Relaxed structures: R-3m Ba3Nb2O8(0001) on Fm-3m Rb2O(111)

4 cells of Ba3Nb2O8(0001) on 7 of Rb2O(111), with [11-20] along [2-31]; the film is strained by +4.4% and +4.4% in the plane and −2.8% along its normal. The learned potential PET-MAD placed the film on the substrate, for up to three pairs of terminations. DFT then relaxed up to 6 Å on each side of the interface, with the rest of the substrate held and the rest of the film rigid, and the same atoms of each slab alone.

The interface (36 Ba, 24 Nb, 131 O and 70 Rb atoms), relaxed in r2SCAN+rVV10:
261
Lattice="-2.3708 12.3193 0 -9.4834 -8.2129 0 0 0 53.76" pbc="T T F"
Rb -9.478 -2.742 7.313
Rb -4.736 -2.742 7.313
Rb -7.107 1.365 7.313
Rb -2.366 1.365 7.313
Rb -9.478 5.471 7.313
Rb -4.736 5.471 7.313
Rb -2.366 9.578 7.313
O -9.49 -5.475 8.483
O -7.119 -1.369 8.483
O -2.377 -1.369 8.483
O -9.49 2.737 8.483
O -4.748 2.737 8.483
O -7.119 6.844 8.483
O -2.377 6.844 8.483
Rb -7.11 -4.108 9.43
Rb -9.48 -0.002 9.43
Rb -4.739 -0.002 9.43
Rb -11.851 4.105 9.43
Rb -7.11 4.105 9.43
Rb -2.368 4.105 9.43
Rb -4.739 8.211 9.43
Rb -9.483 -5.476 11.395
Rb -7.112 -1.37 11.395
Rb -2.371 -1.37 11.395
Rb -9.483 2.737 11.395
Rb -4.742 2.737 11.395
Rb -7.112 6.843 11.395
Rb -2.371 6.843 11.395
O -7.113 -4.106 12.377
O -9.483 0 12.377
O -4.742 0 12.377
O 0 0 12.377
O -7.113 4.106 12.377
O -2.371 4.106 12.377
O -4.742 8.213 12.377
Rb -9.483 -2.738 13.345
Rb -4.742 -2.738 13.345
Rb -7.113 1.369 13.345
Rb -2.371 1.369 13.345
Rb -9.483 5.475 13.345
Rb -4.742 5.475 13.345
Rb -2.371 9.582 13.345
Rb -7.113 -4.106 15.28
Rb -9.483 0 15.28
Rb -4.742 0 15.28
Rb 0 0 15.28
Rb -7.113 4.106 15.28
Rb -2.371 4.106 15.28
Rb -4.742 8.213 15.28
O -9.483 -2.738 16.248
O -4.742 -2.738 16.248
O -7.113 1.369 16.248
O -2.371 1.369 16.248
O -9.483 5.475 16.248
O -4.742 5.475 16.248
O -2.371 9.582 16.248
Rb -9.483 -5.475 17.216
Rb -7.113 -1.369 17.216
Rb -2.371 -1.369 17.216
Rb -9.483 2.738 17.216
Rb -4.742 2.738 17.216
Rb -7.113 6.844 17.216
Rb -2.371 6.844 17.216
Rb -9.483 -2.738 19.152
Rb -4.742 -2.738 19.152
Rb -7.113 1.369 19.152
Rb -2.371 1.369 19.152
Rb -9.483 5.475 19.152
Rb -4.742 5.475 19.152
Rb -2.371 9.582 19.152
O -9.483 -5.475 20.12
O -7.113 -1.369 20.12
O -2.371 -1.369 20.12
O -9.483 2.738 20.12
O -4.742 2.738 20.12
O -7.113 6.844 20.12
O -2.371 6.844 20.12
Rb -7.135 -4.092 21.038
Rb -9.475 0.041 20.995
Rb -4.541 -0.105 21.116
Rb -2.407 4.028 21.102
Rb -7.192 4.138 21.098
Rb -4.694 8.307 21.151
Rb -0.136 0.019 21.291
Rb -7.036 -1.142 22.939
Rb -7.116 6.963 23.037
Rb -5.118 2.434 23.15
Rb -9.695 2.643 23.127
Rb -2.107 6.691 23.061
Rb -9.419 -5.225 23.328
O -7.143 -3.983 23.722
O -9.514 -0.014 23.724
O -7.171 4.177 23.82
Rb -2.577 -1.596 24.442
O -4.869 0.141 24.685
O -11.747 3.94 24.683
O -1.961 4.397 24.686
Rb -4.756 5.09 25.006
O -5.304 7.918 24.972
Rb -9.239 5.65 25.1
Rb -8.902 -2.033 25.313
Rb -2.054 1.52 25.546
Rb -5.739 -2.81 25.604
Rb -7.62 2.1 25.58
Rb -2.617 8.469 25.796
Ba -11.299 3.489 27.103
Ba -5.076 0.348 27.156
Ba -1.484 4.498 27.156
Ba -6.084 7.278 27.24
O -2.297 -0.458 27.525
O -7.164 -4.258 27.62
O -10.529 -0.978 27.581
O -7.528 -0.786 27.644
O -6.184 3.486 27.575
O -9.586 -6.13 27.776
O -9.232 1.747 27.788
O -3.993 5.547 27.832
O -4.49 -2.343 28.046
O -3.329 2.651 28
O -9.272 5.04 27.98
O -4.14 8.879 28.17
Nb -9.1 -0.026 28.301
Nb -7.867 -5.757 28.432
Nb -4.641 3.902 28.466
Nb -2.771 -1.92 28.568
O -5.633 0.868 29.62
O -1.002 4.964 29.647
O -6.894 6.943 29.625
O -2.192 11.173 29.621
Ba -6.705 -2.698 29.91
Ba -7.892 3.489 29.869
Ba -2.8 7.39 29.873
Ba -1.921 1.319 29.97
O -9.293 -0.146 30.139
O -7.947 -5.447 30.242
O -2.86 -1.351 30.303
O -5.01 4.032 30.253
Nb -5.568 0.784 31.438
Nb -11.515 2.821 31.436
Nb -6.757 6.92 31.442
Nb -10.296 -3.344 31.455
O -5.539 -4.043 32.014
O -8.562 -3.011 32.009
O -6.153 -0.908 32.013
O -0.797 0.063 32.014
O -3.82 1.095 32.009
O -6.724 2.116 32.014
O -9.747 3.148 32.009
O -1.411 3.199 32.013
O -7.338 5.252 32.013
O -1.983 6.223 32.014
O -5.005 7.255 32.009
O -2.597 9.358 32.013
Ba -7.938 -6.073 32.743
Ba -3.196 -1.967 32.743
Ba -9.123 0.087 32.743
Ba -4.382 4.193 32.743
Ba -6.753 -2.652 34.011
Ba -2.011 1.454 34.011
Ba -7.938 3.507 34.011
Ba -3.197 7.614 34.011
O -9.152 -4.685 34.741
O -9.719 -1.661 34.742
O -4.41 -0.579 34.741
O -7.312 0.441 34.74
O -10.337 1.475 34.741
O -4.978 2.445 34.742
O -10.905 4.498 34.742
O -2.571 4.547 34.74
O -5.596 5.581 34.741
O -8.498 6.6 34.74
O -6.163 8.605 34.742
O -3.756 10.707 34.74
Nb -10.308 -3.337 35.311
Nb -5.567 0.769 35.311
Nb -11.494 2.822 35.311
Nb -6.752 6.929 35.311
O -6.759 -2.653 36.533
O -2.017 1.453 36.533
O -7.944 3.507 36.533
O -3.203 7.613 36.533
Ba -7.935 -6.072 36.836
Ba -3.193 -1.966 36.836
Ba -9.12 0.087 36.836
Ba -4.378 4.194 36.836
O -10.31 -3.339 37.139
O -5.568 0.767 37.139
O -11.495 2.821 37.139
O -6.754 6.927 37.139
Nb -6.753 -2.653 38.361
Nb -2.011 1.453 38.361
Nb -7.939 3.507 38.361
Nb -3.197 7.613 38.361
O -9.747 -6.433 38.928
O -7.339 -4.33 38.932
O -5.005 -2.327 38.928
O -7.91 -1.306 38.933
O -10.932 -0.274 38.928
O -2.597 -0.223 38.932
O -8.524 1.83 38.932
O -3.168 2.801 38.933
O -6.191 3.833 38.928
O -9.095 4.854 38.933
O -3.782 5.936 38.932
O -4.354 8.96 38.933
Ba -10.309 -3.336 39.662
Ba -5.567 0.771 39.662
Ba -11.494 2.824 39.662
Ba -6.753 6.931 39.662
Ba -7.938 -6.074 40.93
Ba -3.197 -1.968 40.93
Ba -9.124 0.085 40.93
Ba -4.382 4.192 40.93
O -5.596 -4.001 41.66
O -8.498 -2.981 41.659
O -6.163 -0.977 41.66
O -0.854 0.106 41.66
O -3.756 1.125 41.659
O -6.781 2.159 41.66
O -1.421 3.13 41.66
O -9.683 3.178 41.659
O -7.348 5.183 41.66
O -2.039 6.265 41.66
O -4.941 7.285 41.659
O -2.607 9.289 41.66
Nb -6.751 -2.654 42.209
Nb -2.01 1.453 42.209
Nb -7.937 3.506 42.209
Nb -3.195 7.612 42.209
O -8.013 -6.113 43.429
O -3.271 -2.007 43.429
O -9.198 0.047 43.429
O -4.456 4.153 43.429
Ba -10.274 -3.289 43.879
Ba -5.532 0.817 43.879
Ba -11.459 2.871 43.879
Ba -6.718 6.977 43.879
O -6.77 -2.695 44.04
O -2.028 1.411 44.04
O -7.955 3.464 44.04
O -3.213 7.571 44.04
Nb -7.939 -6.059 45.262
Nb -3.197 -1.953 45.262
Nb -9.124 0.1 45.262
Nb -4.382 4.207 45.262
O -8.639 -4.437 45.84
O -3.898 -0.33 45.84
O -7.351 -0.093 45.79
O -9.825 1.723 45.84
O -2.609 4.013 45.79
O -5.083 5.83 45.84
O -8.536 6.066 45.79
O -3.795 10.173 45.79
O -8.968 -7.476 45.882
O -4.227 -3.37 45.882
O -10.154 -1.316 45.882
O -5.412 2.79 45.882
Ba -6.748 -2.629 46.421
Ba -2.006 1.478 46.421
Ba -7.933 3.531 46.421
Ba -3.191 7.638 46.421

The strained slab of R-3m Ba3Nb2O8(0001) alone (36 Ba, 24 Nb and 96 O atoms), relaxed in r2SCAN+rVV10:
156
Lattice="-2.3708 12.3193 0 -9.4834 -8.2129 0 0 0 33.6" pbc="T T F"
Ba -6.003 0.676 7.217
Ba -11.328 3.275 7.221
Ba -1.269 4.777 7.218
Ba -6.591 7.354 7.224
O -9.452 -5.821 7.502
O -4.721 -1.702 7.507
O -9.169 1.644 7.511
O -4.408 5.738 7.508
O -7.881 -0.998 7.891
O -3.136 3.093 7.902
O -9.387 4.875 7.92
O -4.669 8.966 7.915
O -6.725 -4.423 8.009
O -1.986 -0.326 7.996
O -6.171 3.232 8
O -1.435 7.334 7.99
Nb -7.838 -5.856 8.411
Nb -3.101 -1.754 8.405
Nb -9.345 0.024 8.395
Nb -4.593 4.126 8.403
O -10.347 -3.457 9.588
O -5.613 0.647 9.591
O -11.365 2.853 9.59
O -6.615 6.947 9.591
Ba -6.461 -2.42 9.795
Ba -1.713 1.671 9.8
Ba -8.188 3.242 9.793
Ba -3.447 7.351 9.793
O -8.319 -5.987 10.185
O -3.572 -1.874 10.183
O -9.142 0.458 10.177
O -4.389 4.568 10.181
Nb -10.3 -3.332 11.419
Nb -5.559 0.775 11.42
Nb -11.491 2.824 11.42
Nb -6.75 6.929 11.421
O -5.539 -4.033 11.978
O -8.562 -3.001 11.973
O -6.153 -0.897 11.978
O -0.798 0.074 11.978
O -3.82 1.105 11.973
O -6.725 2.127 11.978
O -9.747 3.159 11.973
O -1.412 3.209 11.978
O -7.339 5.262 11.978
O -1.983 6.233 11.978
O -5.006 7.265 11.973
O -2.597 9.369 11.978
Ba -7.938 -6.063 12.708
Ba -3.197 -1.956 12.708
Ba -9.124 0.097 12.708
Ba -4.382 4.203 12.708
Ba -6.753 -2.642 13.975
Ba -2.011 1.464 13.975
Ba -7.939 3.517 13.975
Ba -3.197 7.624 13.975
O -9.152 -4.675 14.705
O -9.72 -1.651 14.706
O -4.41 -0.568 14.705
O -7.312 0.451 14.704
O -10.338 1.485 14.705
O -4.978 2.456 14.706
O -10.905 4.509 14.706
O -2.571 4.558 14.704
O -5.596 5.591 14.705
O -8.498 6.611 14.704
O -6.163 8.615 14.706
O -3.756 10.717 14.704
Nb -10.309 -3.327 15.276
Nb -5.567 0.779 15.276
Nb -11.494 2.833 15.276
Nb -6.752 6.939 15.276
O -6.759 -2.643 16.498
O -2.018 1.464 16.498
O -7.945 3.517 16.498
O -3.203 7.623 16.498
Ba -7.935 -6.062 16.8
Ba -3.193 -1.956 16.8
Ba -9.12 0.098 16.8
Ba -4.379 4.204 16.8
O -10.31 -3.329 17.103
O -5.569 0.778 17.103
O -11.496 2.831 17.103
O -6.754 6.937 17.103
Nb -6.753 -2.643 18.326
Nb -2.012 1.464 18.326
Nb -7.939 3.517 18.326
Nb -3.197 7.623 18.326
O -9.747 -6.423 18.892
O -7.339 -4.319 18.896
O -5.006 -2.317 18.892
O -7.91 -1.295 18.897
O -10.933 -0.263 18.892
O -2.597 -0.213 18.896
O -8.524 1.84 18.896
O -3.168 2.811 18.897
O -6.191 3.843 18.892
O -9.096 4.864 18.897
O -3.782 5.947 18.896
O -4.354 8.971 18.897
Ba -10.309 -3.325 19.626
Ba -5.567 0.781 19.626
Ba -11.495 2.834 19.626
Ba -6.753 6.941 19.626
Ba -7.939 -6.064 20.894
Ba -3.197 -1.958 20.894
Ba -9.124 0.096 20.894
Ba -4.382 4.202 20.894
O -5.596 -3.99 21.624
O -8.498 -2.971 21.623
O -6.163 -0.966 21.625
O -0.854 0.116 21.624
O -3.756 1.135 21.623
O -6.781 2.169 21.624
O -1.422 3.14 21.625
O -9.683 3.189 21.623
O -7.349 5.193 21.625
O -2.04 6.276 21.624
O -4.942 7.295 21.623
O -2.607 9.3 21.625
Nb -6.752 -2.643 22.174
Nb -2.01 1.463 22.174
Nb -7.937 3.516 22.174
Nb -3.195 7.623 22.174
O -8.013 -6.103 23.393
O -3.271 -1.996 23.393
O -9.198 0.057 23.393
O -4.457 4.163 23.393
Ba -10.274 -3.279 23.843
Ba -5.533 0.828 23.843
Ba -11.46 2.881 23.843
Ba -6.718 6.987 23.843
O -6.77 -2.685 24.004
O -2.028 1.421 24.004
O -7.955 3.475 24.004
O -3.214 7.581 24.004
Nb -7.939 -6.049 25.226
Nb -3.197 -1.943 25.226
Nb -9.124 0.111 25.226
Nb -4.383 4.217 25.226
O -8.969 -7.466 25.846
O -8.64 -4.426 25.804
O -4.227 -3.359 25.846
O -10.154 -1.306 25.846
O -3.898 -0.32 25.804
O -7.351 -0.083 25.754
O -9.825 1.733 25.804
O -5.412 2.801 25.846
O -2.61 4.023 25.754
O -5.083 5.84 25.804
O -8.537 6.077 25.754
O -3.795 10.183 25.754
Ba -6.748 -2.618 26.386
Ba -2.006 1.488 26.386
Ba -7.933 3.541 26.386
Ba -3.192 7.648 26.386
